Relaxed structures from a DFT study of the midpoint of the slip by 1/2[1-11] on (110) in a random bcc W0.917Re0.083 alloy

They can include metastable forms and reference structures, such as a clean host or a free molecule. Learned potentials proposed many of the starting structures, and made any amorphous part.

The alloy (Re6W66), relaxed in r2SCAN with the slip held at 50% of its length:
72
Lattice="7.3037 -5.1645 0 1.8259 10.329 0 -1.3694 0 13.606" pbc="T T T"
W 5.93 -1.277 1.233
W 5.014 1.277 1.237
W 6.848 -3.875 1.268
W 3.166 -1.302 1.271
W 2.277 1.279 1.272
W 7.785 1.306 1.28
W 1.375 3.877 1.267
W 4.113 3.87 1.266
W 6.873 3.874 1.274
W 5.931 6.45 1.275
W 3.182 6.457 1.291
Re 2.285 9.04 1.344
W 5.016 -2.577 3.501
W 1.367 -0.003 3.507
W 4.105 -0.006 3.496
W 6.848 0.003 3.502
W 0.456 2.593 3.501
W 3.198 2.582 3.506
W 5.937 2.578 3.503
W 2.292 5.176 3.517
W 5.018 5.171 3.507
W 7.761 5.169 3.516
W 1.382 7.746 3.52
Re 4.112 7.749 3.505
W 6.851 -3.871 5.738
W 3.189 -1.296 5.737
W 5.93 -1.294 5.737
W 2.285 1.293 5.743
W 5.015 1.286 5.741
W 7.762 1.287 5.747
W 1.375 3.875 5.745
W 4.107 3.874 5.737
W 6.844 3.87 5.739
Re 3.19 6.449 5.75
W 5.92 6.458 5.731
W 2.29 9.029 5.739
W 5.017 -2.588 7.978
W 1.375 -0.001 7.98
W 4.106 0 7.98
W 6.848 0.002 7.976
W 0.46 2.584 7.98
Re 3.196 2.586 7.975
W 5.931 2.59 7.973
W 2.287 5.166 7.979
W 5.016 5.163 7.975
W 7.756 5.169 7.977
W 4.11 7.74 7.979
W 1.372 7.75 7.982
W 3.203 -1.295 10.211
W 5.93 -1.3 10.203
W -0.457 1.284 10.214
W 2.281 1.299 10.199
W 5.014 1.292 10.2
W 1.369 3.875 10.208
W 4.108 3.879 10.202
W 6.845 3.876 10.221
W 0.454 6.452 10.214
W 3.197 6.458 10.214
Re 5.938 6.45 10.218
W 2.282 9.039 10.222
W 5.035 -2.581 12.436
W 1.409 0.006 12.444
Re 4.108 -0.003 12.382
W 6.819 0 12.446
W 0.455 2.583 12.441
W 3.199 2.582 12.429
W 5.908 2.571 12.436
W 4.124 7.759 12.445
W 7.759 5.148 12.481
W 2.28 5.169 12.452
W 5.013 5.166 12.45
W 1.372 7.756 12.492

The alloy (Re6W66), relaxed in r2SCAN with the slip held at 50% of its length:
72
Lattice="7.3037 -5.1645 0 1.8259 10.329 0 0.4565 -1.2911 13.6057" pbc="T T T"
Re 1.834 -1.289 1.011
W 5.466 -3.883 1.111
W 4.565 -1.28 1.051
W 7.306 -1.293 1.079
W 0.913 1.277 1.094
W 3.645 1.279 1.077
W 6.39 1.292 1.078
W 2.737 3.873 1.084
W 5.468 3.85 1.084
W 8.221 3.865 1.075
W 1.835 6.467 1.096
W 4.572 6.488 1.135
W 6.842 -3.875 3.524
W 3.194 -1.317 3.464
W 5.922 -1.305 3.503
W 2.296 1.306 3.521
W 5.026 1.298 3.513
W 7.762 1.296 3.516
W 1.366 3.874 3.519
W 4.121 3.885 3.522
W 6.844 3.9 3.509
W 2.292 9.047 3.476
W 3.201 6.436 3.552
Re 5.929 6.47 3.568
W 5.01 -2.588 5.746
W 1.378 -0.004 5.74
W 4.109 -0.005 5.748
W 5.93 2.586 5.748
W 8.668 2.584 5.749
W 7.756 5.158 5.747
W 4.108 7.749 5.747
W 7.757 -2.584 5.752
W 6.835 -0.003 5.754
W 3.203 2.585 5.758
W 2.286 5.163 5.755
Re 5.023 5.157 5.761
W 6.838 -3.878 7.981
W 3.202 -1.287 7.983
W 5.934 -1.288 7.988
W 2.284 1.292 7.986
Re 5.02 1.297 7.979
W 7.755 1.295 7.975
W 1.37 3.873 7.986
W 4.113 3.868 7.989
W 6.841 3.873 7.984
W 3.204 6.457 7.979
W 5.936 6.453 7.981
W 2.281 9.042 7.981
W 5.021 -2.583 10.225
W 7.751 -2.587 10.224
W 1.367 0 10.22
W 4.118 0.005 10.216
W 6.842 0.001 10.213
W 3.199 2.58 10.222
W 5.938 2.584 10.219
W 8.668 2.584 10.218
W 2.276 5.158 10.215
W 5.026 5.162 10.222
Re 7.757 5.164 10.225
W 4.111 7.748 10.222
Re 5.936 -1.292 12.448
W 5.023 1.287 12.449
W 7.758 1.287 12.449
W 2.271 9.043 12.446
W 6.847 -3.874 12.454
W 3.195 -1.291 12.452
W 2.282 1.288 12.452
W 1.365 3.874 12.451
W 4.116 3.881 12.459
W 6.846 3.88 12.467
W 3.2 6.454 12.457
W 5.946 6.454 12.452

The alloy (Re6W66), relaxed in r2SCAN with the slip held at 50% of its length:
72
Lattice="7.3037 -5.1645 0 1.8259 10.329 0 -0.4565 1.2911 13.6039" pbc="T T T"
W 4.561 -1.294 1.097
W 7.303 -1.287 1.085
W 0.915 1.288 1.088
W 3.651 1.278 1.084
W 6.388 1.288 1.09
W 2.74 3.876 1.089
W 5.476 3.869 1.092
W 8.223 3.868 1.102
W 1.831 6.462 1.094
W 4.562 6.466 1.099
W 7.302 6.458 1.082
Re 3.653 9.032 1.089
W 6.383 -2.577 3.32
W 2.747 0.003 3.322
W 5.469 -0.009 3.321
W 1.827 2.577 3.321
W 4.562 2.579 3.333
W 7.305 2.586 3.341
W 0.913 5.177 3.328
W 3.654 5.165 3.325
W 6.387 5.186 3.328
Re 5.473 7.732 3.28
W 1.829 10.333 3.313
W 2.769 7.757 3.361
W 4.99 -2.598 5.72
W 1.383 -0.012 5.745
W 4.108 0.007 5.768
W 6.849 -0.004 5.755
W 0.454 2.585 5.754
W 3.196 2.576 5.762
W 5.932 2.585 5.773
W 2.289 5.166 5.765
W 5.009 5.168 5.759
W 7.758 5.159 5.756
W 1.374 7.741 5.764
Re 4.112 7.754 5.778
W 6.842 -3.868 7.987
W 3.199 -1.3 7.985
W 5.925 -1.294 7.994
W 2.284 1.297 7.997
W 5.02 1.29 7.998
W 7.761 1.289 7.998
W 1.372 3.875 7.994
Re 4.109 3.88 7.995
W 6.84 3.876 7.99
W 3.201 6.456 7.989
W 5.934 6.456 7.988
W 2.29 9.039 7.992
Re 5.017 -2.582 10.225
W 1.373 0 10.225
W 4.111 0.002 10.232
W 6.839 -0.005 10.226
W 0.452 2.582 10.227
W 3.201 2.583 10.224
W 5.928 2.584 10.226
W 2.287 5.16 10.228
W 5.024 5.166 10.222
W 7.755 5.167 10.221
W 1.365 7.742 10.219
W 4.117 7.746 10.22
W 6.846 -3.877 12.464
W 3.197 -1.286 12.464
W 5.93 -1.287 12.465
W 2.287 1.29 12.467
Re 5.02 1.291 12.458
W 7.756 1.293 12.462
W 1.369 3.871 12.458
W 4.112 3.87 12.462
W 6.847 3.872 12.46
W 3.2 6.459 12.458
W 5.936 6.457 12.467
W 2.285 9.038 12.464

The alloy (Re6W66), relaxed in r2SCAN with the slip held at 50% of its length:
72
Lattice="7.3037 -5.1645 0 1.8259 10.329 0 1.3694 0 13.6047" pbc="T T T"
W 4.565 -1.288 1.098
W 7.299 -1.286 1.098
W 0.914 1.286 1.101
W 3.652 1.281 1.095
W 6.389 1.288 1.1
W 2.739 3.873 1.096
W 5.476 3.869 1.107
W 8.219 3.869 1.106
W 1.83 6.458 1.1
W 4.565 6.461 1.101
W 7.299 6.459 1.102
Re 3.659 9.033 1.1
W 6.387 -2.581 3.334
W 2.741 -0.004 3.329
W 5.472 -0.004 3.332
W 8.218 0.006 3.339
W 1.827 2.591 3.326
W 4.57 2.582 3.343
W 7.305 2.577 3.346
W 3.663 5.174 3.336
W 6.387 5.171 3.335
W 9.132 5.168 3.326
W 2.748 7.749 3.321
Re 5.475 7.753 3.32
Re 4.553 6.453 5.52
W 3.659 9.027 5.546
W 4.559 -1.302 5.563
W 7.296 -1.29 5.576
W 0.914 1.294 5.574
W 3.637 1.279 5.56
W 6.399 1.296 5.604
W 2.749 3.878 5.567
W 5.47 3.865 5.6
W 8.232 3.884 5.552
W 7.269 6.449 5.569
W 1.849 6.456 5.579
W 5.044 -2.569 8.005
W 7.771 -2.585 8.007
W 1.372 -0.003 7.998
W 4.116 0 8.003
W 6.845 0.009 8.017
W 3.219 2.584 7.995
W 8.644 2.586 7.991
W 2.263 5.155 8.012
W 5.032 5.171 7.968
W 7.748 5.165 7.997
W 4.092 7.738 7.957
Re 5.935 2.583 8.057
Re 6.848 -3.877 10.244
W 3.198 -1.293 10.235
W 5.936 -1.293 10.238
W 8.667 -1.3 10.242
W 2.281 1.289 10.236
W 5.026 1.296 10.24
W 7.759 1.289 10.248
W 4.107 3.876 10.239
W 6.844 3.879 10.232
W 9.583 3.874 10.224
W 3.194 6.453 10.22
W 5.934 6.458 10.221
W 5.026 -2.579 12.47
W 7.76 -2.579 12.47
W 1.369 -0.003 12.472
W 4.11 -0.005 12.469
Re 6.845 -0.002 12.465
W 3.195 2.58 12.469
W 5.936 2.579 12.466
W 8.672 2.583 12.467
W 2.278 5.167 12.466
W 5.026 5.171 12.461
W 7.762 5.168 12.47
W 4.108 7.748 12.463

The alloy (Re6W66), relaxed in r2SCAN with the slip held at 50% of its length:
72
Lattice="7.3037 -5.1645 0 1.8259 10.329 0 -1.3694 0 13.6055" pbc="T T T"
W 5.474 -3.873 1.109
Re 1.831 -1.294 1.112
W 4.564 -1.295 1.101
W 7.299 -1.283 1.106
W 0.912 1.289 1.105
W 3.653 1.279 1.1
W 6.388 1.29 1.101
W 2.743 3.875 1.095
W 5.473 3.866 1.107
W 8.22 3.869 1.11
W 1.831 6.46 1.104
W 4.565 6.461 1.106
Re 3.652 -2.574 3.332
W 6.389 -2.581 3.343
W 0.004 -0.001 3.346
W 2.739 -0.009 3.335
W 5.471 -0.004 3.343
W 1.832 2.584 3.337
W 4.565 2.585 3.343
W 7.303 2.582 3.346
W 0.917 5.168 3.339
W 3.658 5.178 3.348
W 6.386 5.178 3.344
W 2.751 7.746 3.349
W 5.459 -3.873 5.575
W 1.839 -1.303 5.574
W 4.558 -1.304 5.574
W 7.303 -1.297 5.576
W 0.923 1.29 5.572
W 3.654 1.287 5.578
W 6.39 1.284 5.57
W 2.739 3.881 5.565
W 5.472 3.878 5.579
W 8.206 3.877 5.578
W 1.823 6.459 5.576
Re 4.567 6.453 5.593
Re 4.558 2.586 7.746
W 3.656 -2.596 7.844
W 6.412 -2.573 7.8
W 0.001 0.002 7.799
W 2.755 -0.01 7.823
W 5.478 0.009 7.813
W 1.855 2.576 7.827
W 7.275 2.595 7.825
W 3.631 5.149 7.782
W 0.914 5.17 7.81
W 6.382 5.176 7.843
W 2.731 7.748 7.798
W 5.914 -1.296 10.245
W -0.474 1.295 10.232
W 5.034 1.303 10.209
W 1.366 3.869 10.246
W 4.114 3.865 10.204
W 0.458 6.456 10.239
W 3.228 6.45 10.218
W 2.283 9.03 10.239
W 3.187 -1.297 10.258
W 2.259 1.281 10.262
W 6.856 3.892 10.264
Re 5.939 6.461 10.308
W 5.019 -2.578 12.476
W 1.37 -0.001 12.481
Re 4.106 0.003 12.476
W 6.839 0.002 12.471
W 0.451 2.583 12.483
W 3.203 2.577 12.462
W 5.929 2.577 12.472
W 2.292 5.169 12.468
W 5.023 5.166 12.478
W 7.767 5.157 12.495
W 1.376 7.744 12.478
W 4.107 7.756 12.492

The alloy (Re6W66), relaxed in r2SCAN with the slip held at 50% of its length:
72
Lattice="7.3037 -5.1645 0 1.8259 10.329 0 0.4565 -1.2911 13.6054" pbc="T T T"
W 5.471 -3.864 1.108
Re 1.833 -1.3 1.118
W 4.561 -1.295 1.101
W 7.305 -1.293 1.119
W 0.903 1.295 1.109
W 3.643 1.285 1.124
W 6.39 1.288 1.119
W 2.742 3.873 1.111
W 5.474 3.868 1.114
W 8.226 3.866 1.123
W 1.835 6.46 1.116
W 4.568 6.462 1.113
W 7.31 -5.164 3.343
Re 3.647 -2.576 3.336
W 6.385 -2.58 3.342
W 2.74 -0.004 3.341
W 5.469 -0.005 3.347
W 1.832 2.586 3.346
W 3.659 5.177 3.349
W 6.387 5.175 3.344
W 8.218 0.003 3.352
W 4.568 2.584 3.353
W 7.306 2.582 3.354
W 2.753 7.744 3.354
W 5.467 -3.872 5.575
W 1.833 -1.3 5.578
W 4.558 -1.298 5.583
W 7.301 -1.291 5.584
W 0.916 1.294 5.587
W 3.651 1.287 5.593
W 6.38 1.287 5.594
W 2.746 3.876 5.586
W 5.472 3.873 5.579
W 8.212 3.872 5.579
Re 4.565 6.448 5.596
W 1.831 6.456 5.593
W 7.308 -5.167 7.803
W 3.649 -2.581 7.812
W 6.381 -2.582 7.827
W 2.753 -0.002 7.825
W 5.479 -0.007 7.833
W 8.217 -0.004 7.819
W 1.827 2.588 7.826
Re 4.56 2.591 7.813
W 7.298 2.588 7.817
W 3.654 5.164 7.815
W 6.385 5.163 7.806
W 2.745 7.75 7.817
Re 5.466 -3.898 9.979
W 0.907 1.291 10.036
W 3.66 1.285 10.047
W 6.391 1.311 10.027
W 5.475 3.885 10.046
W 4.572 6.449 10.045
W 1.82 6.463 10.05
W 1.835 -1.288 10.071
W 4.583 -1.308 10.107
W 7.288 -1.312 10.094
W 2.734 3.875 10.056
W 8.212 3.898 10.063
W 6.823 -3.857 12.431
W 3.198 -1.279 12.508
W 2.277 1.295 12.477
W 5.022 1.263 12.466
W 7.762 1.278 12.477
W 1.365 3.876 12.493
W 4.118 3.872 12.475
W 6.85 3.853 12.498
W 3.208 6.447 12.482
W 5.945 6.484 12.461
W 2.279 9.034 12.502
Re 5.938 -1.274 12.564

The alloy (Re6W66), relaxed in r2SCAN with the slip held at 50% of its length:
72
Lattice="7.3037 -5.1645 0 1.8259 10.3289 0 -1.3694 0 13.6047" pbc="T T T"
W 4.116 3.889 1.241
W 3.183 6.449 1.249
W 6.846 -3.877 1.282
W 3.17 -1.291 1.256
W 5.931 -1.288 1.284
W 2.273 1.29 1.28
W 5.018 1.294 1.269
W 7.767 1.293 1.275
W 1.363 3.864 1.283
W 6.88 3.879 1.27
W 5.95 6.458 1.272
Re 2.293 9.04 1.322
W 5.019 -2.58 3.506
W 1.365 -0.003 3.507
W 4.102 -0.002 3.506
W 6.85 -0.002 3.511
Re 0.457 2.582 3.509
W 3.189 2.581 3.504
W 5.933 2.589 3.504
W 2.283 5.162 3.502
W 5.016 5.163 3.501
W 7.765 5.168 3.517
W 1.38 7.743 3.513
W 4.11 7.735 3.512
W 6.849 -3.869 5.74
W 3.192 -1.299 5.74
W 5.936 -1.296 5.734
W 2.283 1.298 5.737
W 5.02 1.291 5.738
W 7.763 1.287 5.744
W 1.376 3.88 5.739
W 4.107 3.883 5.737
W 6.846 3.876 5.743
Re 3.199 6.454 5.74
W 5.934 6.453 5.74
W 2.284 9.038 5.745
W 5.013 -2.593 7.979
W 1.37 -0.001 7.979
W 4.108 -0.005 7.976
W 6.846 -0.007 7.976
W 0.453 2.58 7.976
W 3.196 2.59 7.973
W 5.931 2.587 7.977
W 2.285 5.167 7.979
Re 5.011 5.165 7.964
W 7.748 5.167 7.986
W 1.371 7.744 7.98
W 4.116 7.736 7.98
W 3.2 -1.3 10.211
W 5.934 -1.299 10.214
W -0.46 1.293 10.214
W 2.286 1.3 10.21
W 5.023 1.293 10.207
W 1.375 3.878 10.212
W 4.114 3.889 10.196
W 6.842 3.887 10.213
W 0.454 6.458 10.207
W 3.198 6.456 10.204
Re 5.939 6.455 10.226
W 2.281 9.038 10.216
W 1.387 0.007 12.438
W 4.116 -0.013 12.449
W 3.199 2.593 12.439
W 5.911 2.579 12.434
Re 2.282 5.169 12.393
W 4.987 5.161 12.444
W 4.102 7.736 12.432
W 5.028 -2.594 12.458
W 6.864 0 12.451
W 0.465 2.592 12.454
W 7.75 5.153 12.471
W 1.372 7.754 12.465

The alloy (Re6W66), relaxed in r2SCAN with the slip held at 50% of its length:
72
Lattice="7.3037 -5.1645 0 1.8259 10.3289 0 0.4565 -1.2911 13.6055" pbc="T T T"
Re 1.824 -1.311 0.999
W 5.481 -3.879 1.081
W 4.555 -1.299 1.068
W 7.314 -1.288 1.085
W 0.929 1.287 1.13
W 3.636 1.269 1.118
W 6.387 1.296 1.088
W 2.746 3.889 1.071
W 5.47 3.88 1.086
W 8.224 3.872 1.072
W 1.833 6.47 1.081
W 4.564 6.486 1.095
W 6.851 -3.871 3.524
W 3.174 -1.278 3.464
W 5.927 -1.292 3.508
W 5.013 1.286 3.521
W 7.772 1.282 3.513
W 4.112 3.849 3.512
W 1.376 3.852 3.513
W 6.85 3.869 3.519
W 3.198 6.436 3.533
W 5.925 6.461 3.521
W 2.291 9.063 3.477
Re 2.288 1.313 3.589
W 5.01 -2.587 5.745
W 1.372 0.003 5.74
W 2.292 5.16 5.749
W 7.759 5.161 5.746
W 4.106 7.754 5.742
W 7.754 -2.579 5.757
W 4.11 0 5.751
W 6.844 -0.001 5.751
W 3.205 2.586 5.758
W 5.937 2.587 5.752
W 8.676 2.588 5.751
Re 5.026 5.158 5.757
W 6.837 -3.885 7.984
W 3.194 -1.29 7.98
W 5.932 -1.296 7.984
W 2.278 1.291 7.982
W 5.022 1.299 7.984
W 7.757 1.293 7.982
W 1.369 3.868 7.985
W 4.115 3.875 7.989
Re 6.84 3.872 7.966
W 5.94 6.447 7.981
W 3.2 6.453 7.978
W 2.271 9.038 7.987
W 5.021 -2.585 10.224
W 7.758 -2.589 10.224
W 1.369 0.002 10.222
W 4.114 0.011 10.219
W 6.847 0.004 10.22
W 3.198 2.585 10.228
W 5.939 2.596 10.224
W 8.668 2.594 10.212
W 2.282 5.159 10.218
W 5.03 5.161 10.211
Re 7.76 5.168 10.233
W 4.112 7.746 10.216
W 5.935 6.442 12.439
W 3.196 6.451 12.438
W 2.282 9.042 12.444
W 6.852 -3.881 12.458
W 3.19 -1.29 12.463
W 5.927 -1.293 12.456
W 2.286 1.289 12.465
W 5.017 1.292 12.459
W 7.757 1.294 12.451
W 1.371 3.875 12.454
Re 4.111 3.877 12.455
W 6.841 3.874 12.455

The alloy (Re6W66), relaxed in r2SCAN with the slip held at 50% of its length:
72
Lattice="7.3037 -5.1645 0 1.8259 10.3289 0 -0.4565 1.2911 13.605" pbc="T T T"
W 4.554 -1.292 1.1
W 7.308 -1.287 1.083
W 0.911 1.296 1.086
W 3.647 1.287 1.077
W 6.398 1.291 1.091
W 2.742 3.873 1.087
W 5.475 3.872 1.083
W 8.229 3.873 1.097
W 1.839 6.458 1.088
W 4.559 6.463 1.1
W 7.298 6.46 1.091
Re 3.656 9.034 1.099
W 6.39 -2.579 3.324
W 2.728 0.049 3.317
W 5.472 0 3.319
Re 1.822 2.574 3.267
W 4.563 2.576 3.313
W 7.317 2.569 3.328
W 0.924 5.142 3.329
W 3.644 5.139 3.311
W 6.387 5.161 3.328
W 1.83 10.337 3.32
W 5.466 7.745 3.366
W 2.755 7.752 3.365
W 0.464 2.595 5.728
W 3.184 2.58 5.72
W 5.017 5.176 5.749
W 5.016 -2.581 5.763
W 1.378 -0.037 5.756
W 4.102 -0.017 5.757
W 6.848 0.003 5.75
W 5.926 2.592 5.751
W 2.295 5.193 5.765
W 7.766 5.165 5.763
Re 4.114 7.739 5.831
W 1.376 7.751 5.77
W 6.841 -3.872 7.988
W 3.203 -1.305 8.001
W 5.926 -1.304 7.996
W 2.284 1.294 7.98
W 5.016 1.288 7.987
W 7.752 1.287 7.997
W 1.367 3.87 7.98
W 4.112 3.883 7.989
W 6.839 3.878 7.995
W 3.199 6.456 7.995
Re 5.935 6.451 7.99
W 2.281 9.037 8.005
Re 5.022 -2.578 10.234
W 1.374 0 10.223
W 4.11 0 10.228
W 6.844 -0.004 10.225
W 0.454 2.584 10.22
W 3.199 2.589 10.219
W 5.935 2.587 10.228
W 2.286 5.166 10.23
W 5.023 5.177 10.226
W 7.754 5.177 10.222
W 1.372 7.743 10.225
W 4.119 7.743 10.224
W 6.849 -3.876 12.461
W 3.187 -1.296 12.465
W 5.931 -1.294 12.466
W 2.277 1.29 12.464
W 5.014 1.283 12.463
W 7.766 1.29 12.466
W 1.37 3.875 12.458
W 4.106 3.877 12.465
W 6.849 3.874 12.46
Re 3.2 6.461 12.461
W 5.932 6.456 12.468
W 2.284 9.035 12.46

The alloy (Re6W66), relaxed in r2SCAN with the slip held at 50% of its length:
72
Lattice="7.3037 -5.1645 0 1.8259 10.3289 0 1.3694 0 13.6046" pbc="T T T"
W 4.561 -1.29 1.1
W 7.313 -1.29 1.109
W 0.918 1.289 1.105
W 3.644 1.292 1.1
W 6.394 1.292 1.103
W 2.737 3.874 1.094
W 5.471 3.875 1.1
W 8.222 3.877 1.099
W 1.834 6.457 1.093
W 4.563 6.457 1.101
W 7.304 6.458 1.102
Re 3.653 9.038 1.1
W 6.391 -2.587 3.338
W 2.739 -0.004 3.331
W 5.474 -0.004 3.33
W 8.224 -0.002 3.337
Re 1.828 2.58 3.33
W 4.558 2.58 3.328
W 7.31 2.585 3.334
W 3.646 5.164 3.325
W 6.395 5.163 3.337
W 9.131 5.17 3.34
W 5.474 7.741 3.335
W 2.733 7.751 3.327
W 5.461 3.872 5.547
Re 4.554 6.451 5.507
W 4.564 -1.304 5.577
W 7.307 -1.294 5.56
W 0.925 1.306 5.56
W 3.654 1.291 5.562
W 6.396 1.288 5.565
W 2.754 3.884 5.561
W 8.228 3.89 5.601
W 7.274 6.441 5.613
W 1.846 6.457 5.587
W 3.653 9.04 5.558
W 5.04 -2.582 8.028
W 7.754 -2.602 7.997
W 1.348 -0.004 7.996
W 4.104 -0.004 7.997
W 6.846 -0.002 7.997
W 3.195 2.586 7.988
W 5.937 2.594 7.995
W 8.669 2.587 8.018
W 2.263 5.153 8.013
W 5.052 5.176 7.959
W 4.105 7.736 7.966
Re 7.746 5.162 8.051
Re 6.848 -3.872 10.249
W 3.195 -1.291 10.235
W 5.937 -1.296 10.235
W 8.671 -1.298 10.239
W 2.279 1.294 10.231
W 5.023 1.304 10.235
W 7.757 1.297 10.24
W 4.115 3.881 10.232
W 6.848 3.889 10.237
W 9.591 3.879 10.234
W 3.206 6.448 10.227
W 5.933 6.456 10.232
W 5.017 -2.591 12.467
W 7.762 -2.583 12.474
W 1.37 0.004 12.468
W 4.105 -0.004 12.465
W 6.843 -0.008 12.474
W 3.195 2.585 12.47
W 5.929 2.582 12.47
W 8.674 2.585 12.465
W 2.286 5.165 12.466
Re 5.023 5.164 12.463
W 7.755 5.165 12.466
W 4.11 7.743 12.462

The alloy (Re6W66), relaxed in r2SCAN with the slip held at 50% of its length:
72
Lattice="7.3037 -5.1645 0 1.8259 10.3289 0 -1.3694 0 13.604" pbc="T T T"
W 5.479 -3.874 1.103
Re 1.825 -1.291 1.102
W 4.563 -1.293 1.104
W 7.314 -1.288 1.114
W 0.916 1.292 1.105
W 3.645 1.291 1.114
W 6.392 1.293 1.103
W 2.739 3.874 1.103
W 5.468 3.873 1.106
W 8.224 3.877 1.103
W 1.835 6.459 1.105
W 4.563 6.458 1.103
W 3.646 -2.588 3.345
W 6.394 -2.582 3.335
W 0.007 0.002 3.341
W 2.736 -0.005 3.34
W 5.473 -0.003 3.344
Re 1.828 2.58 3.346
W 4.557 2.581 3.34
W 7.305 2.586 3.344
W 0.918 5.163 3.342
W 3.649 5.16 3.344
W 6.386 5.168 3.347
W 2.746 7.744 3.348
W 5.472 -3.873 5.576
W 1.83 -1.294 5.584
W 4.559 -1.3 5.574
W 7.306 -1.295 5.569
W 0.915 1.296 5.567
W 3.65 1.295 5.573
W 6.39 1.289 5.573
W 2.747 3.879 5.573
W 5.475 3.884 5.585
W 8.219 3.877 5.57
W 1.831 6.451 5.577
Re 4.569 6.457 5.585
W 3.658 -2.612 7.845
W 6.392 -2.58 7.797
W -0.025 -0.002 7.819
W 2.73 -0.004 7.81
W 5.468 -0.004 7.808
W 1.826 2.581 7.806
W 4.567 2.594 7.816
W 7.295 2.586 7.807
W 0.917 5.16 7.812
W 3.651 5.162 7.824
Re 6.411 5.176 7.762
W 2.734 7.743 7.803
W 3.203 -1.296 10.249
W 5.934 -1.299 10.24
W -0.446 1.303 10.245
W 2.281 1.292 10.242
W 5.025 1.298 10.242
W 1.367 3.877 10.244
W 6.848 3.908 10.198
W 3.22 6.45 10.237
W 0.455 6.455 10.239
W 2.29 9.035 10.244
W 4.1 3.872 10.269
Re 5.91 6.452 10.268
W 5.02 -2.589 12.47
W 1.368 -0.003 12.483
W 4.106 -0.007 12.485
W 6.851 -0.001 12.475
W 0.457 2.585 12.483
W 3.192 2.585 12.477
W 5.937 2.584 12.478
Re 2.279 5.171 12.481
W 5.024 5.164 12.472
W 7.76 5.163 12.472
W 1.366 7.745 12.466
W 4.1 7.741 12.484

The alloy (Re6W66), relaxed in r2SCAN with the slip held at 50% of its length:
72
Lattice="7.3037 -5.1645 0 1.8259 10.3289 0 0.4565 -1.2911 13.6042" pbc="T T T"
W 5.477 -3.868 1.106
Re 1.831 -1.296 1.107
W 4.562 -1.297 1.102
W 7.311 -1.291 1.118
W 0.915 1.295 1.114
W 3.639 1.295 1.122
W 6.388 1.295 1.118
W 2.735 3.876 1.117
W 5.476 3.87 1.125
W 8.232 3.873 1.116
W 1.833 6.462 1.123
W 4.565 6.458 1.113
W 7.311 -5.164 3.343
W 3.644 -2.582 3.347
W 6.392 -2.583 3.34
W 2.735 -0.002 3.343
W 5.472 -0.002 3.345
W 8.222 -0.003 3.349
W 4.557 2.583 3.349
W 3.649 5.161 3.348
W 6.387 5.167 3.349
Re 1.825 2.578 3.35
W 7.31 2.584 3.351
W 2.747 7.742 3.358
W 5.477 -3.873 5.583
W 1.826 -1.289 5.587
W 4.563 -1.299 5.578
W 7.307 -1.292 5.576
W 0.917 1.297 5.583
W 3.651 1.294 5.583
W 6.389 1.291 5.587
W 2.745 3.878 5.585
W 5.473 3.875 5.584
W 8.212 3.88 5.588
Re 4.571 6.449 5.597
W 1.832 6.453 5.593
W 7.293 -5.165 7.818
W 3.649 -2.587 7.808
W 6.384 -2.593 7.812
W 2.746 -0.004 7.816
W 5.48 -0.01 7.815
W 8.216 -0.009 7.821
W 1.826 2.582 7.818
W 4.566 2.595 7.824
W 7.297 2.589 7.822
W 3.66 5.16 7.83
Re 6.38 5.166 7.81
W 2.734 7.746 7.813
Re 5.472 -3.851 10.006
W 0.908 1.292 10.041
W 3.654 1.273 10.041
W 6.39 1.292 10.05
W 4.576 6.468 10.021
W 1.822 -1.285 10.058
W 4.579 -1.313 10.068
W 7.307 -1.308 10.063
W 2.752 3.882 10.09
W 5.476 3.87 10.084
W 8.2 3.907 10.054
W 1.831 6.463 10.051
W 6.837 -3.89 12.45
W 5.94 6.457 12.446
W 3.193 -1.282 12.496
W 5.928 -1.27 12.504
W 2.278 1.306 12.48
W 5.004 1.31 12.476
W 7.765 1.286 12.485
W 6.836 3.848 12.496
W 1.375 3.883 12.497
Re 4.11 3.874 12.545
W 3.215 6.426 12.468
W 2.283 9.025 12.484

The alloy (Re6W66), relaxed in r2SCAN with the slip held at 50% of its length:
72
Lattice="7.3037 -5.1645 0 1.8259 10.3289 0 -1.3694 0 13.6047" pbc="T T T"
W 3.203 -1.276 1.241
W 2.27 1.285 1.249
W 6.854 -3.871 1.275
W 5.967 -1.286 1.27
W 5.037 1.294 1.272
W 7.759 1.287 1.282
Re 1.38 3.875 1.322
W 4.083 3.874 1.256
W 6.844 3.877 1.284
W 3.186 6.454 1.28
W 5.931 6.458 1.269
W 2.276 9.028 1.283
W 5.02 -2.575 3.504
W 1.37 -0.003 3.502
W 4.103 -0.002 3.501
W 6.853 0.003 3.517
W 0.467 2.578 3.513
W 3.197 2.57 3.512
W 5.932 2.584 3.506
W 2.278 5.162 3.507
W 5.015 5.162 3.506
W 7.763 5.163 3.511
Re 1.37 7.746 3.509
W 4.102 7.746 3.504
W 6.85 -3.877 5.744
W 3.194 -1.282 5.737
W 5.933 -1.289 5.743
Re 2.286 1.289 5.74
W 5.021 1.289 5.74
W 7.762 1.295 5.74
W 1.371 3.873 5.745
W 4.105 3.865 5.74
W 6.849 3.868 5.734
W 3.195 6.462 5.737
W 5.933 6.455 5.738
W 2.289 9.044 5.739
W 5.018 -2.578 7.977
W 1.372 0.002 7.979
Re 4.098 0 7.964
W 6.835 0.002 7.986
W 0.458 2.579 7.98
W 3.203 2.571 7.98
W 5.926 2.571 7.979
W 2.283 5.164 7.979
W 5.021 5.16 7.976
W 7.759 5.158 7.976
W 1.366 7.744 7.976
W 4.109 7.754 7.973
W 3.201 -1.275 10.196
W 5.929 -1.277 10.213
W -0.459 1.293 10.207
W 2.285 1.291 10.204
Re 5.026 1.29 10.226
W 1.368 3.873 10.216
W 4.113 3.865 10.211
W 6.847 3.865 10.214
W 0.453 6.458 10.214
W 3.198 6.464 10.21
W 5.936 6.457 10.207
W 2.288 9.042 10.212
W 4.998 -2.586 12.434
Re 1.369 0.005 12.393
W 4.074 -0.004 12.444
W 3.189 2.572 12.432
W 2.3 5.171 12.438
W 5.029 5.151 12.449
W 4.112 7.758 12.439
W 6.837 -0.012 12.471
W 0.459 2.589 12.465
W 5.94 2.571 12.458
W 7.777 5.165 12.451
W 1.378 7.757 12.454
